Relaxed point defects in TmVO4 (I41/a)

Each is one defect in a periodic cell, named by the atoms that it adds and removes. Nearby atoms may have rearranged, and its site needn't be the most stable one. Unless it was free, the lattice is the bulk crystal's, which may come from another functional.

Si in place of one V atom (O40SiTm10V9, charge +1), loosely relaxed in r2SCAN:
60
Lattice="7.4566 2.4855 -5.4956 -2.4855 7.4566 -5.4956 7.4566 2.4855 5.4956" pbc="T T T"
O 4.179 7.442 -7.788
O 5.752 9.969 -7.758
Tm 7.5 6.183 -6.893
V 4.982 8.691 -6.88
O 3.651 9.412 -6.054
O 1.21 7.925 -5.983
O 6.211 7.891 -5.959
O 8.717 9.41 -5.969
O 1.247 5.391 -5.038
O 6.258 5.432 -4.988
O -1.271 6.901 -4.98
O 3.665 6.949 -5.019
O 8.652 6.925 -4.995
O 6.37 10.39 -5.014
O 11.2 10.422 -4.974
Tm 2.463 8.72 -4.197
Tm 7.489 3.711 -4.12
Tm 2.569 3.785 -4.074
V 0.026 6.18 -4.092
V 4.986 6.241 -4.139
V 9.932 6.202 -4.102
Tm 7.437 8.697 -4.126
V 9.927 11.184 -4.084
O 5.73 2.562 -3.263
O -0.751 4.933 -3.186
O 4.253 4.998 -3.19
O 0.789 7.484 -3.24
O 5.698 7.522 -3.208
O 10.646 7.505 -3.211
O 9.119 9.926 -3.184
O 9.2 4.948 -3.144
O 3.282 2.502 -2.283
O 1.775 4.972 -2.279
O 11.764 4.957 -2.323
O 3.259 7.59 -2.266
O 6.569 9.88 -2.273
O 6.702 4.907 -2.215
O 8.186 7.43 -2.203
O 13.138 7.573 -2.198
V 2.45 1.214 -1.437
Tm 4.93 3.682 -1.395
Tm 10.027 3.66 -1.378
V 2.547 6.246 -1.396
V 12.449 6.224 -1.372
Tm 9.938 8.704 -1.358
V 7.44 6.166 -1.332
Tm 5.019 8.602 -1.255
O 13.792 5.454 -0.579
O 1.257 1.97 -0.461
O 3.804 5.483 -0.48
O 11.114 6.919 -0.483
O 6.161 6.817 -0.4
O 8.531 5.219 -0.248
O 3.756 2.997 0.476
O 11.202 4.486 0.45
O 6.207 4.313 0.656
Si 7.887 4.089 1.047
Tm 4.915 6.221 1.475
O 6.512 3.168 1.661
O 8.326 5.054 2.257

Si in place of one V atom (O40SiTm10V9, charge +3, atomic moments summing to 3.4 μB), loosely relaxed in r2SCAN:
60
Lattice="7.4566 2.4855 -5.4956 -2.4855 7.4566 -5.4956 7.4566 2.4855 5.4956" pbc="T T T"
O 4.247 7.409 -7.774
O 5.73 9.952 -7.776
Tm 7.474 6.209 -6.871
V 4.968 8.693 -6.87
O 3.689 9.44 -5.969
O 8.659 9.455 -5.958
O 1.272 7.956 -5.949
O 6.251 7.982 -5.938
O 1.268 5.461 -5.042
O 6.25 5.484 -5.035
O -1.266 6.951 -5.031
O 3.707 6.965 -5.05
O 8.67 6.972 -5.035
O 11.223 10.434 -5.029
Tm 2.481 3.733 -4.122
Tm 7.461 3.732 -4.102
V 0.016 6.213 -4.123
V 4.963 6.219 -4.125
V 9.945 6.216 -4.126
Tm 2.486 8.69 -4.131
Tm 7.467 8.724 -4.101
V 9.951 11.183 -4.124
O 5.711 2.516 -3.216
O -0.743 4.921 -3.209
O 9.218 4.943 -3.219
O 4.225 4.956 -3.224
O 0.746 7.482 -3.22
O 5.705 7.517 -3.215
O 10.688 7.473 -3.211
O 9.202 9.929 -3.207
O 3.2 2.512 -2.292
O 1.737 4.942 -2.283
O 11.729 4.939 -2.295
O 6.711 4.953 -2.287
O 3.231 7.485 -2.283
O 8.186 7.482 -2.284
O 13.196 7.474 -2.276
O 6.702 9.91 -2.263
V 2.482 1.239 -1.367
Tm 4.982 3.733 -1.391
Tm 9.946 3.726 -1.389
V 2.477 6.217 -1.376
V 7.452 6.213 -1.374
V 12.428 6.216 -1.363
Tm 4.965 8.701 -1.367
Tm 9.937 8.697 -1.388
O 1.211 1.991 -0.452
O 3.754 5.456 -0.465
O 8.739 5.461 -0.476
O 13.704 5.472 -0.45
O 6.171 6.942 -0.453
O 11.154 6.957 -0.46
O 3.773 2.985 0.445
O 11.148 4.471 0.449
O 8.674 3.033 0.518
O 6.22 4.446 0.496
Si 7.444 3.756 1.352
Tm 4.964 6.194 1.379
O 6.75 2.513 2.215
O 8.161 4.973 2.209

Si in place of one V atom (O40SiTm10V9, atomic moments summing to 0.9 μB), loosely relaxed in r2SCAN:
60
Lattice="7.4566 2.4855 -5.4956 -2.4855 7.4566 -5.4956 7.4566 2.4855 5.4956" pbc="T T T"
O 4.231 7.414 -7.779
O 5.729 9.981 -7.767
Tm 7.475 6.195 -6.886
V 4.969 8.696 -6.884
O 1.288 7.957 -5.969
O 6.245 7.973 -5.964
O 3.686 9.435 -5.998
O 8.663 9.448 -5.975
O 1.275 5.466 -5.025
O 6.249 5.466 -5.031
O -1.272 6.965 -5.016
O 3.701 6.964 -5.023
O 8.667 6.966 -5.021
O 11.225 10.434 -5.024
Tm 2.46 3.71 -4.117
Tm 7.465 3.734 -4.122
V 0.008 6.222 -4.119
V 4.973 6.209 -4.124
V 9.946 6.219 -4.127
Tm 2.519 8.723 -4.126
Tm 7.442 8.723 -4.117
V 9.956 11.184 -4.124
O 5.731 2.522 -3.225
O -0.742 4.945 -3.213
O 4.227 4.936 -3.225
O 9.209 4.939 -3.223
O 0.758 7.498 -3.226
O 5.721 7.49 -3.224
O 10.696 7.494 -3.227
O 9.197 9.915 -3.223
O 3.236 2.517 -2.275
O 1.745 4.935 -2.276
O 6.719 4.943 -2.281
O 11.709 4.947 -2.276
O 3.237 7.498 -2.275
O 8.21 7.493 -2.277
O 13.171 7.509 -2.253
O 6.73 9.881 -2.245
V 2.494 1.24 -1.372
Tm 5.002 3.739 -1.359
Tm 9.938 3.725 -1.367
V 2.489 6.218 -1.377
V 7.467 6.218 -1.377
V 12.432 6.225 -1.363
Tm 4.972 8.719 -1.392
Tm 9.948 8.7 -1.376
O 1.218 1.991 -0.47
O 3.771 5.468 -0.483
O 8.759 5.475 -0.5
O 13.715 5.467 -0.476
O 6.186 6.958 -0.474
O 11.146 6.961 -0.47
O 3.77 2.987 0.47
O 8.702 3.036 0.543
O 6.234 4.444 0.522
O 11.161 4.478 0.468
Si 7.456 3.745 1.38
Tm 5.003 6.188 1.367
O 6.762 2.498 2.211
O 8.177 4.956 2.231

Si in place of one V atom (O40SiTm10V9, charge +2, atomic moments summing to 0.9 μB), loosely relaxed in r2SCAN:
60
Lattice="7.4566 2.4855 -5.4956 -2.4855 7.4566 -5.4956 7.4566 2.4855 5.4956" pbc="T T T"
O 4.21 7.429 -7.737
O 5.744 9.96 -7.742
Tm 7.528 6.192 -6.89
V 5.005 8.694 -6.841
O 1.21 7.915 -5.981
O 6.244 7.895 -5.952
O 3.671 9.427 -5.972
O 8.724 9.424 -5.954
O 1.247 5.385 -5.044
O 6.254 5.433 -5.018
O -1.271 6.9 -4.98
O 3.67 6.942 -5.016
O 8.668 6.928 -4.995
O 6.325 10.382 -5.024
O 11.207 10.435 -4.969
Tm 2.404 8.661 -4.193
Tm 7.488 3.711 -4.119
Tm 2.59 3.817 -4.072
V 0.017 6.162 -4.096
V 4.996 6.241 -4.143
V 9.943 6.206 -4.099
Tm 7.454 8.706 -4.123
V 9.921 11.196 -4.093
O 5.732 2.545 -3.238
O -0.76 4.92 -3.186
O 9.21 4.941 -3.151
O 4.27 4.997 -3.189
O 0.773 7.458 -3.225
O 5.713 7.518 -3.213
O 10.665 7.505 -3.202
O 9.144 9.935 -3.181
O 3.266 2.498 -2.287
O 11.776 4.938 -2.326
O 1.785 4.978 -2.273
O 13.194 7.488 -2.264
O 3.261 7.587 -2.268
O 6.573 9.889 -2.284
O 6.706 4.91 -2.219
O 8.194 7.443 -2.231
V 2.447 1.211 -1.434
Tm 4.904 3.686 -1.406
Tm 10.035 3.654 -1.386
V 7.443 6.187 -1.365
V 12.446 6.19 -1.36
V 2.549 6.253 -1.387
Tm 9.934 8.703 -1.357
Tm 5.03 8.592 -1.259
O 13.784 5.433 -0.568
O 1.245 1.965 -0.47
O 3.815 5.491 -0.478
O 11.142 6.934 -0.489
O 6.178 6.823 -0.406
O 8.564 5.24 -0.284
O 11.19 4.502 0.445
O 3.767 2.998 0.477
O 6.241 4.365 0.606
Si 7.946 4.178 0.972
Tm 4.889 6.254 1.462
O 6.446 3.271 1.584
O 8.322 5.086 2.231
